Relaxed structures: Sb3Pd on amorphous HfO2

The learned potential PET-MAD made the oxide and the electrode by melting and quenching. DFT then relaxed the atoms toward forces of 0.1 eV/Å.

A periodic stack of oxide and electrode (Hf42O84Pd12Sb36), relaxed in r2SCAN:
174
Lattice="10.5 0 0 0 10.5 0 0 0 27.7285" pbc="T T T"
O 9.599 0.31 0.106
O 6.816 1.083 0.092
O 6.08 5.085 0.136
O 3.932 3.694 0.242
Hf 2.862 1.927 0.332
O 1.467 5.995 0.32
Hf 6.217 2.99 0.767
O 8.177 3.638 0.791
Hf 5.385 10.394 0.804
Hf 5.646 7.055 0.912
O 4.142 8.734 0.932
O 1.35 8.542 0.984
O 6.854 8.936 1.115
O 9.68 5.609 1.227
O 3.783 6.298 1.187
O 9.43 8.344 1.397
O 2.047 0.549 1.599
O 4.641 1.714 1.621
Hf 10.283 3.707 1.639
Hf 0.051 10.114 1.733
O 1.891 3.136 1.829
O 7.325 6.335 1.91
Hf 0.423 6.975 2.071
Hf 3.423 4.583 2.19
O 5.43 4.229 2.334
O 10.252 1.739 2.371
O 6.991 2.306 2.753
Hf 7.857 8.255 2.821
O 8.682 10.23 2.843
O 5.412 10.263 2.871
O 0.848 5.078 3.101
O 5.433 7.672 3.109
Hf 3.831 8.886 3.102
O 2.189 7.555 3.27
Hf 1.858 1.569 3.422
Hf 7.093 4.61 3.444
O 8.999 3.737 3.633
O 9.515 7.326 3.72
Hf 8.654 1.489 3.778
Hf 5.273 1.673 3.775
O 3.475 2.907 3.792
O 0.801 10.19 3.753
O 3.65 5.434 3.956
O 3.403 0.29 4.149
O 7.202 6.209 4.619
O 0.712 2.424 4.799
O 5.903 3.737 4.819
O 7.428 8.742 4.755
O 6.884 1.01 4.934
Hf 0.27 4.325 4.911
Hf 2.565 6.764 5.136
O 3.817 8.446 5.176
O 9.284 0.607 5.524
Hf 4.052 4.031 5.53
Hf 5.783 7.442 5.599
O 0.823 7.665 5.696
Hf 0.378 9.668 5.665
O 2.012 4.838 5.797
Hf 8.879 7.05 5.764
O 4.341 1.891 5.946
O 9.567 5.268 6.127
Hf 3.831 0.002 6.193
O 4.417 6.068 6.185
Hf 7.577 10.053 6.184
O 5.625 9.553 6.564
O 1.917 10.325 6.644
O 9.253 8.907 6.7
O 7.194 7.288 6.923
Sb 4.252 4.205 8.704
Sb 4.013 0.31 9.393
Sb 1.275 7.431 9.382
Sb 4.214 7.085 9.535
Sb 1.063 1.2 9.741
Sb 1.434 4.423 9.884
Sb 6.821 0.005 10.489
Pd 9.071 1.222 10.844
Pd 3.425 2.676 10.815
Sb 7.539 7.532 10.781
Sb 6.03 3.864 10.898
Pd 2.191 9.426 10.961
Sb 10.061 9.339 11.173
Sb 9.149 4.832 11.578
Pd 2.457 6.418 11.574
Pd 0.606 2.809 11.934
Pd 5.293 6.407 11.941
Pd 4.62 0.017 11.979
Sb 2.317 0.963 12.766
Sb 3.834 4.376 12.885
Sb 3.715 8.238 13.008
Sb 0.427 6.395 13.302
Sb 8.779 2.326 13.374
Sb 7.235 7.047 13.63
Sb 6.117 0.624 13.954
Sb 9.753 9.863 14.099
Sb 1.138 3.845 14.419
Pd 8.61 4.831 14.445
Sb 6.126 3.9 15.226
Pd 1.351 0.721 15.254
Pd 7.353 9.213 15.261
Pd 9.651 7.471 15.37
Sb 3.833 1.687 15.627
Pd 9.735 2.71 15.958
Sb 4.778 8.606 16.039
Sb 1.096 8.919 16.738
Sb 8.326 0.65 16.965
Sb 1.849 5.734 17.04
Sb 9.375 5.191 17.071
Sb 5.617 6.037 17.083
Sb 8.071 7.878 17.552
Sb 0.945 1.74 17.732
Sb 6.865 2.751 17.985
Sb 4.156 1.494 18.454
Sb 4.919 9.132 18.869
Sb 10.01 9.996 19.018
Sb 3.821 4.992 19.074
Sb 2.515 7.599 19.406
O 9.95 6.378 20.844
O 6.797 4.99 20.917
O 2.422 1.164 21.022
O 7.264 8.16 21.346
Hf 8.055 6.41 21.526
O 1.522 4.248 21.741
O 5.213 10.309 21.65
Hf 1.055 2.34 21.794
O 9.668 2.038 22.067
O 4.296 3.095 22.332
Hf 3.862 0.989 22.397
Hf 0.669 6.085 22.408
Hf 5.927 4.321 22.56
Hf 6.612 9.361 22.762
O 8.671 10.079 22.842
O 2.755 6.229 22.949
O 9.284 6.049 23.199
O 7.427 3.312 23.318
O 6.85 6.009 23.309
O 2.762 9.873 23.319
O 0.785 7.941 23.439
O 2.01 2.179 23.52
Hf 8.5 1.485 23.581
Hf 2.817 4.195 23.618
O 6.573 0.776 23.716
O 5.02 8.191 23.835
Hf 2.892 7.948 24.07
O 0.832 4.834 24.165
O 4.708 4.851 24.223
Hf 9.762 9.025 24.25
O 7.705 8.369 24.37
O 4.217 1.195 24.498
Hf 8.547 4.716 24.479
O 0.231 0.31 24.719
O 9.353 2.871 24.941
Hf 2.477 0.4 25.102
Hf 6.305 7.184 25.107
O 8.262 0.601 25.626
Hf 5.927 0.976 25.675
O 2.789 4.009 25.698
O 7.025 5.239 25.653
O 2.124 6.715 25.678
O 2.722 9.076 25.867
O 9.531 5.452 26.132
O 9.633 8.604 26.138
Hf 1.046 5.06 26.221
Hf 10.071 1.57 26.332
O 5.884 2.919 26.333
Hf 4.765 4.619 26.265
O 6.126 9.578 26.382
O 4.711 6.801 26.506
O 1.579 1.381 26.612
O 4.131 0.743 26.997
O 7.316 7.358 27.033
Hf 8.114 9.408 27.104
O 0.214 3.344 27.403
Hf 2.686 7.592 27.482
Hf 8.123 5.561 27.646

A periodic stack of oxide and electrode (Hf42O84Pd12Sb36), relaxed in r2SCAN:
174
Lattice="10.5 0 0 0 10.5 0 0 0 27.5252" pbc="T T T"
O 4.517 9.587 0.034
O 5.222 3.962 0.072
Hf 0.92 0.64 0.232
O 0.343 9.209 0.244
O 9.1 0.748 0.571
Hf 4.547 5.908 0.659
O 8.989 7.549 0.651
O 2.791 7.564 0.714
O 7.081 9.374 0.724
Hf 7.59 3.932 0.77
O 6.831 5.752 0.815
O 5.296 1.58 1.191
Hf 3.572 3.059 1.169
Hf 0.68 7.479 1.216
O 9.554 3.596 1.629
O 2.307 10.21 1.634
Hf 7.259 7.591 1.736
O 1.646 3.739 1.751
O 5.213 7.504 1.839
Hf 3.916 9.089 1.979
O 0.566 1.249 2.159
O 4.074 4.853 2.256
Hf 9.088 1.587 2.499
O 10.437 6.101 2.535
O 7.321 3.005 2.573
O 0.337 8.54 2.942
O 3.81 2.478 3.088
O 7.505 0.529 3.178
Hf 5.745 1.664 3.207
O 8.221 8.433 3.215
O 4.779 10.326 3.243
Hf 0.453 4.288 3.398
Hf 1.214 10.246 3.419
O 7.122 5.943 3.586
O 2.92 8.647 3.784
O 2.014 5.573 4.096
O 9.887 0.332 4.201
O 9.498 2.843 4.159
Hf 3.618 4.288 4.249
Hf 9.702 7.221 4.286
O 5.742 3.336 4.532
Hf 7.797 4.159 4.6
O 1.773 3.204 4.658
O 9.559 5.237 4.74
Hf 7.558 9.665 4.792
O 2.324 0.467 4.967
O 4.371 6.102 5.017
O 5.971 0.806 5.205
Hf 6.335 6.716 5.22
Hf 2.571 7.265 5.208
O 5.816 8.722 5.165
Hf 4.19 10.01 5.34
O 0.669 7.7 5.473
O 8.163 7.761 5.557
Hf 9.432 1.546 5.836
O 7.763 2.678 6.114
Hf 2.327 2.065 6.223
O 3.851 3.493 6.207
O 6.94 5.138 6.158
Hf 5.633 2.43 6.4
O 3.447 8.567 6.437
O 8.451 10.448 6.372
O 4.08 1.037 6.775
O 0.496 1.869 6.927
Sb 2.322 6.647 8.45
Sb 7.035 0.295 8.667
Sb 5.901 4.119 9.065
Sb 8.749 4.658 9.167
Sb 8.218 7.881 9.311
Sb 0.55 8.733 9.335
Sb 2.243 2.256 9.58
Sb 4.885 7.236 9.728
Sb 9.184 1.658 10.023
Sb 1.681 4.92 10.638
Sb 5.03 10.199 10.575
Pd 0.843 0.394 10.905
Pd 7.61 3.418 11.232
Pd 9.688 7.91 11.586
Sb 4.89 3.843 11.73
Pd 3.446 1.54 11.78
Pd 3.63 6.335 11.936
Sb 9.406 5.224 12.238
Sb 7.418 9.284 12.232
Sb 1.763 8.592 12.331
Sb 1.118 1.577 13.236
Sb 7.673 1.75 13.266
Sb 5.875 7.031 13.403
Pd 6.865 4.559 13.576
Sb 4.756 1.299 13.997
Pd 0.578 3.98 14.118
Sb 2.469 5.743 14.241
Sb 9.787 8.058 14.279
Pd 8.83 0.001 14.996
Pd 1.89 8.196 15.135
Sb 4.399 9.13 15.124
Sb 8.757 4.133 15.445
Sb 0.902 0.124 15.737
Sb 4.881 4.844 15.804
Pd 7.225 6.334 15.794
Pd 0.02 6.148 16.007
Sb 1.909 2.869 16.219
Sb 7.218 8.976 16.346
Sb 7.39 1.84 16.461
Pd 4.635 2.249 16.493
Sb 2.539 6.649 17.331
Sb 3.9 10.424 17.694
Sb 8.997 6.976 17.966
Sb 0.591 4.61 18.18
Sb 6.194 6.073 18.328
Sb 5.479 3.118 18.868
Sb 6.301 9.545 19.048
Sb 7.857 1.584 19.331
O 3.446 5.206 20.721
O 1.02 7.177 20.736
O 1.286 0.17 20.803
O 3.982 1.839 21.039
Hf 1.6 5.31 21.132
O 8.96 8.607 21.269
O 1.19 3.261 21.574
Hf 0.581 8.947 21.555
O 7.587 1.356 21.732
O 4.623 7.752 21.754
Hf 2.218 1.519 21.87
Hf 4.941 5.773 21.898
O 5.99 3.843 21.973
Hf 5.612 1.758 22.28
O 9.402 4.846 22.296
Hf 8.042 9.947 22.467
O 5.89 10.208 22.451
O 6.878 6.099 22.606
Hf 8.88 6.888 22.63
Hf 4.19 9.245 22.917
O 2.109 9.32 22.951
O 1.751 5.277 23.136
O 0.081 7.683 23.206
O 9.936 10.158 23.156
Hf 7.566 4.17 23.333
O 3.788 0.924 23.369
Hf 0.381 3.727 23.524
O 7.561 8.308 23.56
O 4.336 5.905 23.738
O 1.446 1.987 23.825
O 6.486 2.448 24.034
O 9.1 2.943 24.247
O 8.633 5.915 24.414
Hf 6.22 6.979 24.638
Hf 0.613 9.136 24.618
O 4.781 8.607 24.68
O 3.686 3.486 24.993
O 6.47 4.874 24.969
Hf 2.748 5.472 25.085
Hf 2.94 1.539 25.202
O 0.997 4.383 25.346
O 2.024 7.424 25.264
O 9.73 8.122 25.644
Hf 5.551 3.232 25.671
O 2.279 10.098 25.728
O 10.194 0.155 25.816
O 7.617 0.123 25.899
O 4.864 1.267 25.87
Hf 8.928 1.8 25.927
O 4.49 6.606 26.216
O 7.223 7.457 26.243
Hf 8.956 6.356 26.337
Hf 3.434 8.411 26.292
O 0.137 2.352 26.829
O 8.927 4.376 26.83
O 7.174 2.42 26.916
Hf 8.837 9.372 27.036
O 2.789 4.831 27.244
Hf 6.049 0.399 27.275
O 2.583 1.888 27.28
O 0.331 6.129 27.271
Hf 0.682 4.168 27.501

A periodic stack of oxide and electrode (Hf42O84Pd12Sb36), relaxed in r2SCAN:
174
Lattice="10.5 0 0 0 10.5 0 0 0 27.5872" pbc="T T T"
Hf 3.588 8.387 0.115
Hf 8.612 3.775 0.154
Hf 8.808 8.636 0.172
Hf 5.961 5.97 0.354
O 2.367 10.089 0.606
O 10.291 7.307 0.7
O 4.842 9.835 0.892
O 7.26 7.642 1.044
O 7.393 10.272 1.034
O 2.105 4.756 1.122
O 2.261 7.239 1.345
O 2.716 2.278 1.364
O 4.691 4.524 1.353
O 10.049 4.324 1.547
O 0.214 1.584 1.579
O 5.265 1.786 1.582
O 7.377 4.93 1.618
O 4.747 7.249 1.587
O 7.972 2.462 1.676
O 9.95 9.502 1.742
Hf 8.886 0.737 2.219
Hf 3.349 0.541 2.266
Hf 6.233 8.975 2.322
Hf 1.168 3.277 2.389
Hf 0.706 8.1 2.503
Hf 5.994 3.405 2.611
Hf 3.428 5.809 2.634
O 2.039 9.63 3.025
Hf 8.853 4.853 3.248
O 10.127 6.561 3.381
O 4.742 10.061 3.45
O 7.693 10.036 3.497
O 2.582 4.172 3.553
O 5.2 5.349 3.657
O 9.566 1.135 4.049
O 2.312 1.474 3.998
O 7.447 3.562 4.049
O 10.308 3.674 4.015
O 2.582 6.998 4.02
O 6.13 8 4.116
O 4.988 2.669 4.176
O 0.08 8.881 4.388
O 8.147 6.026 4.863
Hf 1.508 10.281 4.892
Hf 6.101 6.096 5.228
Hf 9.722 7.314 5.322
Hf 5.036 9.285 5.284
Hf 3.129 3.211 5.391
Hf 8.356 10.419 5.399
Hf 10.102 2.369 5.603
O 6.348 0.184 5.836
Hf 6.246 2.616 5.803
O 2.994 9.285 5.76
O 3.303 5.089 6.045
Hf 2.752 6.928 6
O 0.018 0.44 6.14
O 8.474 8.609 6.135
O 4.843 7.415 6.208
O 8.232 1.948 6.283
O 1.377 2.888 6.254
O 6.242 4.495 6.347
O 0.791 6.902 6.404
O 4.447 2.344 6.636
Sb 2.604 1.403 8.919
Sb 10.015 9.133 9.034
Sb 6.673 3.658 9.337
Sb 6.996 0.648 9.396
Sb 2.696 7.036 9.573
Sb 4.291 9.768 9.559
Sb 3.83 4.136 9.723
Sb 10.437 6.301 9.652
Pd 4.828 1.799 10.555
Sb 1.093 0.01 10.987
Pd 8.852 10.324 11.166
Sb 7.981 7.815 11.553
Pd 2.959 8.702 11.707
Pd 3.672 5.884 11.809
Sb 7.664 4.393 11.901
Sb 0.911 3.764 12.088
Pd 9.871 5.934 12.226
Sb 6.433 0.27 12.368
Sb 9.039 1.985 12.702
Sb 4.264 3.436 12.79
Sb 5.263 7.807 12.856
Sb 1.458 7.192 13.319
Sb 2.645 0.178 13.651
Pd 6.043 5.34 13.714
Pd 2.319 4.715 14.1
Sb 8.469 7.28 14.409
Sb 10.412 9.819 14.732
Pd 10.261 5.295 15.003
Pd 9.055 1.765 15.332
Sb 1.073 2.723 15.422
Sb 7.907 4.166 15.384
Pd 5.84 7.738 15.474
Sb 7.029 10.469 15.481
Sb 4.362 5.377 15.856
Pd 2.01 6.946 15.935
Sb 4.944 2.022 16.013
Sb 3.62 8.976 15.965
Pd 2.184 4.458 17.145
Sb 0.452 8.83 17.446
Sb 0.056 5.864 17.668
Sb 9.014 1.745 17.989
Sb 3.569 0.498 18.111
Sb 8.068 9.5 18.056
Sb 7.65 5.16 18.15
Sb 5.704 7.334 18.209
Sb 1.351 2.367 18.574
Sb 5.978 2.481 18.662
Sb 4.065 4.907 18.893
O 0.579 7.11 20.702
O 1.453 0.417 21.095
O 3.328 8.759 21.084
O 5.211 10.441 21.233
O 3.717 2.608 21.351
O 7.161 7.961 21.529
Hf 1.357 8.733 21.453
O 10.151 2.566 21.588
O 8.854 5.057 21.643
Hf 3.353 0.705 21.674
O 6.654 3.015 21.759
O 10.03 9.553 21.825
O 5.266 6.142 21.861
Hf 5.115 8.4 21.895
Hf 3.942 4.436 22.097
O 8.214 0.83 22.213
O 2.106 5.01 22.273
Hf 0.306 5.909 22.258
Hf 7.244 6.138 22.4
Hf 6.256 1.18 22.522
Hf 8.501 3.206 22.484
Hf 0.049 0.98 22.612
Hf 8.431 9.077 22.854
O 9.106 7.097 23.193
O 1.292 7.578 23.188
O 6.415 9.606 23.336
O 2.271 10.109 23.278
O 4.342 1.084 23.478
O 4.226 8.114 23.714
O 1.559 2.076 23.896
O 4.696 3.997 23.857
O 7.558 4.617 23.932
O 9.511 2.335 24.118
O 10.341 4.959 24.091
O 6.906 1.973 24.32
O 6.851 7.093 24.262
O 9.313 10.212 24.264
Hf 2.359 8.546 24.604
Hf 2.99 0.978 24.982
Hf 8.749 6.049 25.1
Hf 5.752 8.638 25.082
Hf 0.6 3.404 25.189
Hf 6.104 3.7 25.188
Hf 8.501 1.08 25.466
O 1.475 10.16 25.66
O 3.946 9.587 25.775
O 8.892 7.761 26.007
O 6.817 10.176 26.012
O 2.054 4.576 26.162
O 4.505 1.957 26.311
O 2.191 7.43 26.343
O 1.952 2.112 26.448
O 7.414 5.101 26.518
O 9.856 2.455 26.582
O 4.922 4.646 26.568
O 9.971 5.088 26.568
O 5.21 7.461 26.678
O 7.204 2.417 26.783
O 9.474 10.479 26.986
Hf 0.841 0.667 27.401
Hf 3.389 3.528 27.362
Hf 1.125 6.036 27.428
Hf 5.943 0.894 27.496
